Relaxed structures: Pm-3m CsBr(100) on Pm-3m BaSnO3(100)

2 cells of CsBr(100) on 2 of BaSnO3(100), with [01-1] along [011]; the film is strained by −3.5% and −3.5% in the plane and +2.1% along its normal. The learned potential PET-MAD placed the film on the substrate, for up to three pairs of terminations. DFT then relaxed up to 6 Å on each side of the interface, with the rest of the substrate held and the rest of the film rigid, and the same atoms of each slab alone.

The interface (10 Ba, 10 Br, 10 Cs, 30 O and 10 Sn atoms), relaxed in r2SCAN+rVV10:
70
Lattice="4.1233 4.1233 0 -4.1233 4.1233 0 0 0 56" pbc="T T F"
O 2.059 2.06 6.917
O 2.059 6.183 6.917
Ba -4.122 4.122 7.041
Ba 0.001 4.122 7.041
O 0 2.06 8.977
O -2.061 4.122 8.978
O 2.062 4.122 8.978
Sn -2.063 6.183 8.956
O 0 6.183 8.977
Sn 2.061 6.183 8.956
O -2.063 2.062 11.027
O 2.061 2.062 11.027
Ba -0.003 4.12 11.056
Ba 4.121 4.12 11.056
Sn -2.062 2.062 13.09
O 0 2.062 13.09
Sn 2.062 2.062 13.09
O -2.062 4.123 13.09
O 2.062 4.123 13.09
O 0 6.185 13.09
Ba 0 0 15.152
O -2.062 2.062 15.152
O 2.062 2.062 15.152
Ba 0 4.123 15.152
Sn -2.062 2.062 17.213
O 0 2.062 17.213
Sn 2.062 2.062 17.213
O -2.062 4.123 17.213
O 2.062 4.123 17.213
O 0 6.185 17.213
Ba 0 0 19.275
O -2.062 2.062 19.275
O 2.062 2.062 19.275
Ba 0 4.123 19.275
Sn -2.062 2.062 21.335
O 0 2.062 21.338
Sn 2.062 2.062 21.334
O -2.061 4.123 21.338
O 2.061 4.123 21.338
O 0 6.185 21.338
Ba 0 0 23.444
O -2.062 2.062 23.401
O 2.062 2.062 23.4
Ba 0 4.124 23.414
Sn -2.062 2.062 25.431
O 0 2.079 25.422
Sn 2.062 2.062 25.431
O -2.045 4.124 25.422
O 2.045 4.124 25.422
O 0 6.169 25.422
Cs 0 4.124 27.777
Br -2.062 2.063 29.338
Br 2.062 2.063 29.339
Cs 0 0.002 31.407
Cs 0 4.125 31.645
Br -2.062 2.064 33.714
Br 2.062 2.064 33.714
Cs 0 0.002 35.894
Cs 0 4.126 35.894
Br -2.062 2.064 38.074
Br 2.062 2.064 38.074
Cs 0 0.002 40.254
Cs 0 4.126 40.254
Br -2.062 2.064 42.433
Br 2.062 2.064 42.433
Cs -4.121 4.123 44.531
Cs 0.001 4.125 44.697
Br -2.055 2.062 46.803
Br 2.061 2.065 46.805
Cs -4.119 4.119 48.646

The strained slab of Pm-3m CsBr(100) alone (10 Br and 10 Cs atoms), relaxed in r2SCAN+rVV10:
20
Lattice="4.1233 4.1233 0 -4.1233 4.1233 0 0 0 34.56" pbc="T T F"
Cs -0.001 4.128 6.773
Br -2.064 2.068 8.54
Br 2.061 2.068 8.541
Cs -0.002 0.008 10.633
Cs -0.003 4.131 10.839
Br -2.065 2.07 12.924
Br 2.058 2.07 12.924
Cs -0.004 0.009 15.103
Cs -0.004 4.132 15.103
Br -2.065 2.07 17.283
Br 2.058 2.07 17.283
Cs -0.004 0.009 19.463
Cs -0.004 4.132 19.463
Br -2.065 2.07 21.643
Br 2.058 2.07 21.643
Cs -0.001 0.006 23.74
Cs -0.003 4.131 23.906
Br -2.058 2.068 26.012
Br 2.057 2.071 26.015
Cs 0 0.002 27.855

The interface (10 Ba, 10 Br, 10 Cs, 30 O and 10 Sn atoms), relaxed in r2SCAN+rVV10:
70
Lattice="4.1233 4.1233 0 -4.1233 4.1233 0 0 0 56" pbc="T T F"
O 2.059 2.06 6.831
O 2.059 6.183 6.831
Ba -4.122 4.122 6.955
Ba 0.001 4.122 6.955
O 0 2.06 8.891
O -2.061 4.122 8.892
O 2.062 4.122 8.892
Sn -2.063 6.183 8.87
O 0 6.183 8.891
Sn 2.061 6.183 8.87
O -2.063 2.062 10.941
O 2.061 2.062 10.941
Ba -0.003 4.12 10.97
Ba 4.121 4.12 10.97
Sn -2.062 2.062 13.004
O 0 2.062 13.004
Sn 2.062 2.062 13.004
O -2.062 4.123 13.004
O 2.062 4.123 13.004
O 0 6.185 13.004
Ba 0 0 15.066
O -2.062 2.062 15.066
O 2.062 2.062 15.066
Ba 0 4.123 15.066
Sn -2.062 2.062 17.127
O 0 2.062 17.127
Sn 2.062 2.062 17.127
O -2.062 4.123 17.127
O 2.062 4.123 17.127
O 0 6.185 17.127
Ba 0 0 19.189
O -2.062 2.062 19.189
O 2.062 2.062 19.189
Ba 0 4.123 19.189
Sn -2.061 2.062 21.249
Sn 2.062 2.063 21.236
O -0.001 2.062 21.254
O -2.061 4.122 21.256
O 2.062 4.126 21.25
O 0.002 6.186 21.252
O 2.065 2.068 23.283
O 2.061 6.182 23.326
Ba 0.001 0.001 23.354
Ba 0.001 4.124 23.354
Sn 2.063 2.063 25.287
Sn -2.061 2.063 25.358
O 0.014 2.058 25.359
O -2.056 4.137 25.356
O 2.058 4.112 25.371
O -0.011 6.19 25.367
Br -2.048 2.085 28.131
Cs 0.006 0.014 29.792
Cs 0.02 4.14 29.787
Br -2.049 6.193 31.911
Br -2.049 2.073 32.073
Cs -4.111 4.131 34.173
Cs 0.013 4.131 34.173
Br -2.049 2.07 36.353
Br -2.049 6.193 36.353
Cs -4.111 4.131 38.532
Cs 0.013 4.131 38.532
Br -2.049 2.07 40.712
Br -2.049 6.193 40.712
Cs -4.111 4.131 42.892
Cs 0.013 4.131 42.892
Br 2.071 2.073 44.989
Br -2.05 2.071 45.111
Cs -4.101 4.143 47.243
Cs 0.014 4.133 47.236
Br 2.084 2.084 49.132

The strained slab of Pm-3m CsBr(100) alone (10 Br and 10 Cs atoms), relaxed in r2SCAN+rVV10:
20
Lattice="4.1233 4.1233 0 -4.1233 4.1233 0 0 0 34.56" pbc="T T F"
Br -2.047 2.069 6.706
Cs -4.108 4.13 8.557
Cs 0.015 4.13 8.557
Br -2.047 6.19 10.665
Br -2.048 2.066 10.821
Cs -4.111 4.126 12.92
Cs 0.013 4.126 12.92
Br -2.049 2.064 15.099
Br -2.049 6.188 15.099
Cs -4.111 4.126 17.279
Cs 0.013 4.126 17.279
Br -2.049 2.064 19.459
Br -2.049 6.188 19.459
Cs -4.111 4.126 21.639
Cs 0.013 4.126 21.639
Br -2.052 6.191 23.735
Br -2.05 2.065 23.858
Cs -4.101 4.138 25.99
Cs 0.014 4.128 25.983
Br -2.04 6.202 27.879

The interface (10 Ba, 10 Br, 10 Cs, 30 O and 10 Sn atoms), relaxed in r2SCAN+rVV10:
70
Lattice="4.1233 4.1233 0 -4.1233 4.1233 0 0 0 56" pbc="T T F"
O -0.001 2.059 6.785
Sn 2.06 2.06 6.803
O -2.059 4.122 6.785
O 2.064 4.122 6.785
O -0.001 6.182 6.785
Sn 2.06 6.184 6.803
Ba -0.002 4.12 8.776
O -2.062 6.184 8.829
O 2.062 6.184 8.829
Ba -0.002 8.243 8.776
O 0.001 2.061 10.886
O -2.059 4.122 10.886
O 2.064 4.122 10.886
Sn -2.061 6.183 10.891
O 0.001 6.184 10.886
Sn 2.062 6.183 10.891
Ba 0 0 12.946
O -2.062 2.062 12.946
O 2.062 2.062 12.946
Ba 0 4.123 12.946
Sn -2.062 2.062 15.008
O 0 2.062 15.008
Sn 2.062 2.062 15.008
O -2.062 4.123 15.008
O 2.062 4.123 15.008
O 0 6.185 15.008
Ba 0 0 17.069
O -2.062 2.062 17.069
O 2.062 2.062 17.069
Ba 0 4.123 17.069
Sn -2.062 2.062 19.131
O 0 2.062 19.131
Sn 2.062 2.062 19.131
O -2.062 4.123 19.131
O 2.062 4.123 19.131
O 0 6.185 19.131
O 2.062 2.061 21.186
Ba 0 4.122 21.175
Ba 4.123 4.122 21.175
O 2.061 6.184 21.192
O 0.003 2.058 23.243
O -2.061 4.125 23.243
O 2.06 4.117 23.244
O -0.004 6.184 23.244
Sn -2.062 6.182 23.26
Sn 2.061 6.183 23.27
Ba 0.001 4.118 25.197
Ba -0.005 8.24 25.196
O 2.061 2.061 25.301
O 2.061 6.184 25.293
Cs -2.085 6.096 28.177
Br -0.024 4.031 29.827
Br -0.025 8.154 29.828
Cs 2.036 6.089 31.904
Cs -2.088 6.088 32.124
Br -0.026 4.026 34.198
Br -0.027 8.149 34.198
Cs -2.088 6.087 36.378
Cs 2.035 6.087 36.378
Br -0.026 4.026 38.558
Br -0.027 8.149 38.558
Cs -2.088 6.087 40.738
Cs 2.035 6.087 40.738
Br -0.026 4.026 42.917
Br -0.027 8.149 42.917
Cs 2.038 6.084 45.015
Cs -2.087 6.086 45.181
Br -0.027 4.026 47.29
Br -0.019 8.147 47.287
Cs 2.039 6.08 49.13
